Relaxed structures from a DFT study of Cu on Ga's site at the Ga core of the 30° Shockley partial in GaAs (F-43m)

They can include metastable forms and reference structures, such as a clean host or a free molecule. Learned potentials proposed many of the starting structures, and made any amorphous part.

The defect in the dipole's cell (As288CuGa287, charge -2), relaxed in r2SCAN:
576
Lattice="21.4436 -19.6645 0.9696 20.3312 19.6645 -0.8532 0 0 16.0337" pbc="T T T"
As 12.493 9.4 -0.359
Ga 28.73 10.238 -0.281
As 17.195 6.127 -0.185
Ga 26.461 6.948 -0.19
As 19.49 9.395 -0.164
As 26.431 9.397 -0.2
Ga 14.825 10.215 -0.238
Ga 21.807 10.212 -0.153
As 14.848 12.678 -0.218
As 21.915 2.851 -0.063
Ga 17.251 3.672 -0.119
Ga 24.217 3.67 -0.081
As 24.156 6.124 -0.142
Ga 19.513 6.94 -0.148
As 21.812 12.667 -0.122
Ga 17.18 13.49 -0.14
Ga 24.126 13.49 -0.144
As 17.239 15.946 -0.065
As 24.157 15.943 -0.072
Ga 15.158 0.391 0.041
Ga 19.57 16.778 -0.027
As 12.895 -0.437 0.067
Ga 22.041 0.399 0.052
Ga 12.953 -2.89 0.265
Ga 26.844 -2.87 0.254
As 29.289 -6.946 0.41
As 31.629 -3.599 0.412
Ga 10.731 -6.25 0.471
Ga 31.617 -6.075 0.506
As 10.717 -3.845 0.474
As 8.399 -6.995 0.605
Ga 6.131 -2.872 0.74
Ga 33.982 -2.8 0.838
As 6.212 -0.41 0.929
Ga 3.955 0.419 0.969
As 41.171 -0.422 1.086
Ga 38.881 0.413 1.119
As 34.133 -0.351 1.212
As 4.226 2.874 1.208
Ga 6.594 3.663 1.288
As 6.641 6.131 1.378
Ga 34.478 3.739 1.482
As 34.525 6.184 1.529
Ga 8.986 6.92 1.551
Ga 11.327 10.247 1.619
As 11.415 2.793 1.675
As 32.172 3.006 1.669
As 13.686 6.119 1.719
Ga 29.901 7.023 1.689
As 29.89 9.455 1.708
Ga 13.729 3.656 1.79
As 27.621 6.141 1.809
Ga 16.012 6.938 1.802
As 16 9.397 1.778
As 22.964 9.391 1.848
Ga 18.324 10.213 1.836
Ga 25.274 10.21 1.814
As 25.267 12.658 1.844
As 9.513 -0.611 1.949
As 18.436 2.855 1.909
As 25.382 2.857 1.931
Ga 20.745 3.669 1.928
Ga 27.68 3.684 1.864
As 20.682 6.123 1.866
Ga 22.994 6.938 1.862
As 18.339 12.67 1.865
Ga 20.661 13.49 1.89
As 30.015 -0.412 2.004
Ga 11.702 0.358 2.049
As 20.709 15.945 1.966
Ga 23.029 16.779 1.956
As 16.295 -0.417 2.081
As 23.204 -0.423 2.075
Ga 18.585 0.404 2.057
Ga 25.493 0.403 2.054
As 18.716 -16.79 2.19
Ga 21.033 -15.962 2.168
As 21.104 -13.505 2.248
As 21.039 -3.688 2.194
Ga 16.403 -2.869 2.204
Ga 23.349 -2.875 2.203
Ga 16.495 -12.669 2.303
Ga 23.427 -12.689 2.264
As 16.502 -10.219 2.33
As 23.448 -10.231 2.292
Ga 18.811 -9.406 2.288
Ga 25.774 -9.42 2.34
As 18.788 -6.954 2.272
As 25.764 -6.962 2.313
Ga 14.158 -6.146 2.337
Ga 21.098 -6.141 2.26
As 14.112 -3.698 2.275
As 28.046 -3.685 2.299
Ga 30.366 -2.824 2.338
Ga 32.152 0.658 2.348
Ga 28.089 -6.141 2.385
As 30.449 -10.265 2.485
Ga 11.881 -9.431 2.459
As 11.869 -6.999 2.479
As 32.79 -6.941 2.541
Ga 9.554 -2.963 2.461
Ga 7.241 -6.187 2.629
Ga 35.131 -6.15 2.745
As 7.253 -3.753 2.696
As 35.183 -3.69 2.818
Ga 37.54 -2.89 2.919
Ga 7.532 0.383 2.93
As 2.815 -0.42 2.96
Ga 0.537 0.418 3.007
As 37.772 -0.436 3.121
Ga 35.492 0.371 3.175
As 7.787 2.829 3.299
As 35.613 2.856 3.437
Ga 10.165 3.584 3.603
As 10.162 6.072 3.588
Ga 33.38 6.998 3.552
As 12.495 9.401 3.649
Ga 31.085 3.854 3.692
As 31.051 6.269 3.687
Ga 12.49 6.924 3.696
Ga 28.736 10.242 3.733
As 14.933 2.846 3.836
As 17.192 6.124 3.824
Ga 26.464 6.954 3.816
As 19.49 9.395 3.844
As 26.433 9.403 3.81
Ga 14.826 10.214 3.77
As 14.849 12.678 3.79
As 21.919 2.854 3.947
As 28.844 2.865 3.863
Ga 17.248 3.668 3.891
Ga 24.221 3.673 3.927
As 24.16 6.127 3.869
Ga 19.511 6.939 3.861
Ga 21.807 10.213 3.855
As 21.815 12.668 3.885
Ga 17.181 13.486 3.873
Ga 24.131 13.493 3.864
As 24.17 15.947 3.935
Ga 28.92 0.386 4.033
As 17.237 15.942 3.954
Ga 19.568 16.775 3.986
As 12.809 -0.44 4.111
As 19.762 -0.416 4.072
As 26.635 -0.422 4.09
Ga 15.098 0.395 4.062
Ga 22.055 0.402 4.068
As 22.182 -16.785 4.163
Ga 17.575 -15.963 4.213
Ga 24.518 -15.961 4.184
As 17.574 -3.688 4.211
As 24.531 -3.693 4.23
Ga 19.873 -2.868 4.188
As 17.64 -13.504 4.289
As 24.586 -13.502 4.269
Ga 19.952 -12.685 4.26
Ga 26.923 -12.696 4.339
As 19.967 -10.228 4.289
Ga 15.349 -9.403 4.344
Ga 22.284 -9.413 4.292
As 15.326 -6.957 4.332
As 22.267 -6.958 4.273
Ga 17.628 -6.138 4.276
Ga 24.587 -6.147 4.302
Ga 12.943 -2.888 4.278
Ga 26.848 -2.868 4.267
As 13.049 -10.233 4.435
As 26.952 -10.23 4.357
As 29.297 -6.939 4.414
As 31.656 -3.587 4.413
Ga 29.286 -9.415 4.463
Ga 10.699 -6.165 4.485
Ga 31.627 -6.072 4.507
As 10.663 -3.722 4.489
As 8.393 -6.985 4.618
Ga 6.159 -2.895 4.743
Ga 34.04 -2.853 4.829
Ga 32.255 0.656 4.844
As 6.305 -0.432 4.896
Ga 4.022 0.413 4.958
As 41.164 -0.425 5.114
As 34.383 -0.432 5.214
Ga 38.884 0.416 5.162
As 4.238 2.872 5.21
Ga 6.6 3.669 5.289
As 6.644 6.135 5.381
Ga 34.517 3.761 5.461
As 34.54 6.197 5.532
As 32.236 2.979 5.64
Ga 8.989 6.919 5.559
Ga 11.327 10.247 5.626
As 11.394 2.795 5.682
As 13.681 6.113 5.729
Ga 29.905 7.014 5.717
As 29.893 9.448 5.725
Ga 13.721 3.646 5.803
Ga 27.678 3.687 5.848
As 27.621 6.142 5.816
Ga 16.008 6.933 5.81
As 15.999 9.393 5.786
Ga 18.324 10.208 5.845
Ga 25.271 10.209 5.824
As 18.438 2.856 5.918
As 25.385 2.857 5.941
Ga 20.745 3.671 5.936
As 20.682 6.124 5.874
Ga 22.993 6.939 5.869
As 22.962 9.391 5.857
As 18.342 12.665 5.875
As 25.264 12.656 5.856
Ga 20.663 13.488 5.898
As 30.266 -0.344 6.005
As 20.714 15.943 5.974
Ga 23.035 16.781 5.961
As 16.306 -0.42 6.065
As 23.217 -0.42 6.097
Ga 11.59 0.362 6.087
Ga 18.591 0.405 6.053
Ga 25.511 0.404 6.085
As 18.721 -16.786 6.2
Ga 21.039 -15.958 6.179
As 21.046 -3.685 6.206
Ga 16.404 -2.871 6.205
Ga 23.357 -2.872 6.216
As 21.106 -13.501 6.257
Ga 16.51 -12.661 6.308
Ga 23.429 -12.681 6.273
As 16.508 -10.213 6.339
As 23.454 -10.223 6.3
Ga 18.816 -9.401 6.298
Ga 25.781 -9.411 6.349
As 18.792 -6.95 6.283
As 25.778 -6.95 6.321
Ga 14.16 -6.151 6.339
Ga 21.102 -6.137 6.27
As 14.114 -3.703 6.277
As 28.078 -3.661 6.302
Ga 30.402 -2.785 6.333
Ga 11.883 -9.437 6.448
Ga 28.107 -6.125 6.391
As 30.45 -10.265 6.493
As 11.87 -7.005 6.452
As 32.79 -6.939 6.549
Ga 7.237 -6.189 6.646
Ga 9.537 -2.968 6.556
As 7.238 -3.757 6.726
Ga 35.134 -6.165 6.762
As 35.187 -3.705 6.842
Ga 37.537 -2.888 6.939
As 2.844 -0.418 6.946
As 9.571 -0.602 7.011
Ga 0.566 0.418 7.004
Ga 7.393 0.396 6.96
As 37.748 -0.427 7.164
Ga 35.483 0.452 7.217
As 7.762 2.832 7.307
As 35.619 2.904 7.448
Ga 10.154 3.574 7.62
As 10.156 6.066 7.6
Ga 33.385 6.997 7.559
Ga 31.089 3.752 7.667
As 31.078 6.196 7.689
Ga 12.485 6.923 7.705
As 12.492 9.4 7.658
Ga 28.729 10.239 7.741
As 14.94 2.843 7.844
As 17.193 6.129 7.833
Ga 26.46 6.946 7.826
As 26.43 9.395 7.818
Ga 14.827 10.206 7.779
As 14.853 12.666 7.802
As 28.828 2.889 7.871
Ga 17.249 3.673 7.898
Ga 24.22 3.673 7.936
As 24.155 6.125 7.877
Ga 19.511 6.941 7.87
As 19.489 9.396 7.855
Ga 21.806 10.213 7.865
As 21.811 12.668 7.897
Ga 17.184 13.484 7.88
Ga 24.124 13.492 7.874
As 24.156 15.944 7.948
Ga 29.041 0.447 7.99
As 21.918 2.852 7.954
As 17.245 15.941 7.963
Ga 19.578 16.774 7.995
As 12.891 -0.437 8.083
As 19.748 -0.416 8.082
As 26.739 -0.41 8.084
Ga 15.154 0.391 8.058
Ga 22.046 0.4 8.079
As 22.188 -16.784 8.171
Ga 17.598 -15.952 8.229
Ga 24.525 -15.961 8.19
As 17.567 -3.685 8.22
As 24.553 -3.681 8.238
Ga 19.868 -2.867 8.195
As 17.646 -13.495 8.3
As 24.589 -13.502 8.274
Ga 19.959 -12.679 8.271
Ga 26.926 -12.7 8.347
As 19.974 -10.222 8.298
Ga 22.291 -9.406 8.301
As 15.319 -6.957 8.341
As 22.278 -6.95 8.281
Ga 17.623 -6.136 8.284
Ga 24.599 -6.137 8.309
Ga 12.951 -2.891 8.282
Ga 26.878 -2.863 8.276
As 13.039 -10.226 8.443
As 26.952 -10.232 8.366
Ga 15.344 -9.405 8.353
As 29.294 -6.94 8.425
As 31.637 -3.598 8.424
Ga 29.285 -9.416 8.471
Ga 10.729 -6.25 8.488
Ga 31.625 -6.085 8.52
As 10.715 -3.844 8.491
As 8.398 -6.995 8.625
Ga 6.13 -2.87 8.758
Ga 34.003 -2.882 8.839
As 6.211 -0.408 8.949
Ga 3.954 0.42 8.991
As 41.198 -0.426 9.117
As 34.299 -0.425 9.187
Ga 38.922 0.418 9.169
As 4.224 2.875 9.226
Ga 6.593 3.663 9.305
As 6.64 6.131 9.394
Ga 34.547 3.764 9.501
As 34.538 6.201 9.547
Ga 8.985 6.919 9.568
Ga 11.325 10.247 9.636
Ga 32.241 0.662 9.717
As 11.414 2.793 9.692
As 32.225 3.049 9.714
As 13.685 6.12 9.736
Ga 29.913 6.999 9.708
As 29.896 9.437 9.72
Ga 13.727 3.656 9.807
As 27.625 6.139 9.824
Ga 16.01 6.939 9.821
As 15.998 9.398 9.8
Ga 25.272 10.21 9.83
As 18.435 2.855 9.925
As 25.386 2.854 9.945
Ga 20.743 3.671 9.943
Ga 27.677 3.686 9.89
As 20.681 6.124 9.883
Ga 22.992 6.94 9.879
As 22.963 9.392 9.865
Ga 18.323 10.212 9.855
As 18.338 12.669 9.888
As 25.267 12.657 9.861
Ga 20.66 13.489 9.91
As 9.511 -0.611 9.966
As 20.708 15.944 9.991
Ga 23.028 16.779 9.976
As 16.291 -0.418 10.096
As 23.242 -0.417 10.086
As 30.138 -0.401 10.109
Ga 11.7 0.358 10.066
Ga 18.579 0.404 10.072
Ga 25.549 0.403 10.074
As 18.727 -16.783 10.218
Ga 21.044 -15.957 10.19
As 21.049 -3.683 10.209
Ga 16.401 -2.869 10.22
Ga 23.361 -2.869 10.219
As 21.109 -13.5 10.267
Ga 16.512 -12.66 10.322
Ga 23.432 -12.683 10.282
As 16.508 -10.213 10.347
As 23.455 -10.224 10.308
Ga 18.817 -9.401 10.305
As 25.776 -6.951 10.331
As 18.794 -6.95 10.287
Ga 21.105 -6.135 10.275
As 14.111 -3.7 10.291
As 28.077 -3.668 10.323
Ga 25.781 -9.412 10.357
Ga 14.157 -6.148 10.353
Ga 28.104 -6.131 10.406
Ga 30.423 -2.854 10.396
As 30.447 -10.265 10.502
Ga 11.882 -9.436 10.472
As 11.869 -7.004 10.493
Ga 9.553 -2.963 10.479
As 32.786 -6.941 10.564
Ga 7.24 -6.185 10.647
As 7.252 -3.752 10.714
Ga 35.131 -6.164 10.763
As 35.18 -3.71 10.845
Ga 37.529 -2.891 10.939
Ga 7.532 0.383 10.948
As 2.818 -0.421 10.986
Ga 0.54 0.417 11.042
As 37.745 -0.43 11.135
Ga 35.478 0.428 11.265
As 7.787 2.83 11.315
As 35.612 2.896 11.488
Ga 10.165 3.584 11.62
As 10.162 6.073 11.605
Ga 33.384 6.997 11.579
As 31.064 6.232 11.699
Ga 12.489 6.926 11.713
As 12.493 9.403 11.668
Ga 28.739 10.235 11.744
Ga 31.068 3.806 11.791
As 17.191 6.125 11.842
Ga 26.464 6.953 11.834
As 26.434 9.402 11.824
Ga 14.823 10.22 11.791
As 14.842 12.684 11.818
As 14.932 2.846 11.852
As 28.823 2.873 11.894
Ga 17.248 3.668 11.908
Ga 24.22 3.673 11.943
As 24.16 6.126 11.882
Ga 19.51 6.939 11.879
As 19.489 9.394 11.862
Ga 21.807 10.213 11.873
As 21.815 12.667 11.904
Ga 17.174 13.493 11.892
Ga 24.131 13.492 11.881
As 21.918 2.853 11.958
As 17.224 15.949 11.977
As 24.171 15.946 11.954
Ga 19.558 16.777 12.006
As 12.808 -0.441 12.128
As 19.764 -0.416 12.079
As 26.702 -0.415 12.104
Ga 15.097 0.395 12.079
Ga 22.058 0.401 12.069
As 22.182 -16.785 12.187
Ga 17.583 -15.953 12.243
Ga 24.518 -15.961 12.205
As 17.574 -3.688 12.225
As 24.541 -3.687 12.244
Ga 19.874 -2.868 12.2
Ga 29.004 0.424 12.16
As 17.644 -13.496 12.313
As 24.585 -13.503 12.288
Ga 19.956 -12.68 12.279
As 19.97 -10.223 12.307
Ga 22.287 -9.409 12.308
As 15.326 -6.957 12.347
As 22.271 -6.954 12.289
Ga 17.629 -6.137 12.291
Ga 24.591 -6.143 12.319
Ga 12.943 -2.889 12.294
Ga 26.861 -2.867 12.294
Ga 26.922 -12.698 12.357
As 26.949 -10.233 12.375
Ga 15.348 -9.404 12.362
As 29.292 -6.945 12.438
As 13.048 -10.234 12.45
Ga 29.283 -9.418 12.481
Ga 10.699 -6.168 12.5
Ga 31.619 -6.074 12.535
As 10.664 -3.725 12.505
As 31.654 -3.599 12.47
As 8.395 -6.99 12.63
Ga 6.159 -2.894 12.761
Ga 34.036 -2.811 12.84
As 6.308 -0.433 12.915
Ga 4.026 0.412 12.98
As 34.174 -0.388 13.119
As 41.135 -0.422 13.137
Ga 38.842 0.408 13.197
As 4.239 2.872 13.229
Ga 6.601 3.669 13.307
As 6.643 6.134 13.398
Ga 34.46 3.789 13.515
Cu 32.205 0.66 13.607
As 34.541 6.22 13.562
Ga 8.988 6.919 13.576
Ga 11.325 10.249 13.646
As 11.395 2.795 13.699
As 32.219 2.95 13.697
As 13.681 6.114 13.746
Ga 29.912 7.006 13.732
As 29.894 9.442 13.733
Ga 13.722 3.647 13.82
As 27.621 6.146 13.832
Ga 16.008 6.936 13.829
As 15.998 9.396 13.805
Ga 25.273 10.208 13.839
As 18.438 2.855 13.932
Ga 27.664 3.693 13.894
As 20.683 6.123 13.89
Ga 22.994 6.938 13.886
As 22.963 9.39 13.873
Ga 18.323 10.211 13.861
As 18.34 12.667 13.89
As 25.265 12.654 13.872
Ga 20.662 13.489 13.915
As 25.374 2.853 13.954
Ga 20.746 3.67 13.951
As 20.712 15.944 13.989
Ga 23.032 16.781 13.977
As 16.308 -0.42 14.079
As 23.206 -0.423 14.094
As 30.23 -0.37 14.134
Ga 11.592 0.362 14.105
Ga 18.593 0.404 14.064
Ga 25.498 0.398 14.077
As 18.712 -16.792 14.229
Ga 21.03 -15.962 14.202
As 21.042 -3.686 14.219
Ga 16.404 -2.872 14.22
Ga 23.352 -2.873 14.227
As 21.1 -13.505 14.277
Ga 23.423 -12.688 14.292
Ga 16.509 -12.65 14.332
As 23.446 -10.231 14.317
Ga 18.817 -9.397 14.315
As 25.763 -6.966 14.34
As 18.792 -6.948 14.299
Ga 21.101 -6.137 14.285
As 14.115 -3.703 14.293
As 28.053 -3.691 14.328
As 16.509 -10.205 14.358
Ga 25.772 -9.422 14.367
Ga 14.16 -6.151 14.356
Ga 28.087 -6.143 14.413
Ga 30.36 -2.789 14.38
As 30.448 -10.266 14.511
Ga 11.882 -9.438 14.466
As 11.87 -7.005 14.467
As 32.784 -6.94 14.573
Ga 9.539 -2.97 14.573
Ga 7.239 -6.192 14.66
As 7.241 -3.759 14.741
Ga 35.119 -6.136 14.784
As 35.158 -3.676 14.87
Ga 37.507 -2.871 14.957
As 9.574 -0.604 15.029
As 2.838 -0.418 14.961
Ga 0.557 0.415 15.017
Ga 7.397 0.396 14.978
As 37.631 -0.408 15.173
Ga 35.3 0.431 15.191
As 7.764 2.832 15.324
As 35.58 2.887 15.469
Ga 10.156 3.574 15.637
As 10.157 6.066 15.617
Ga 33.369 7.004 15.585
Ga 31.081 3.769 15.676
As 31.06 6.213 15.72
Ga 12.486 6.923 15.722
As 14.942 2.842 15.86
As 28.817 2.878 15.887
Ga 28.922 0.416 15.992
As 19.745 -0.417 16.094
As 26.642 -0.422 16.101
As 22.187 -16.787 16.188
Ga 17.557 -15.965 16.246
Ga 24.523 -15.963 16.207
As 17.566 -3.685 16.237
Ga 19.867 -2.869 16.21
As 17.634 -13.505 16.319
As 24.587 -13.505 16.292
Ga 19.946 -12.687 16.289
As 19.966 -10.229 16.315
Ga 22.282 -9.415 16.318
As 22.266 -6.96 16.298
Ga 17.622 -6.136 16.301
Ga 24.584 -6.149 16.326
As 24.528 -3.695 16.254
Ga 26.924 -12.703 16.365
As 26.949 -10.237 16.383
Ga 15.342 -9.402 16.372
As 15.319 -6.955 16.359
As 13.036 -10.22 16.464
Ga 29.282 -9.418 16.489
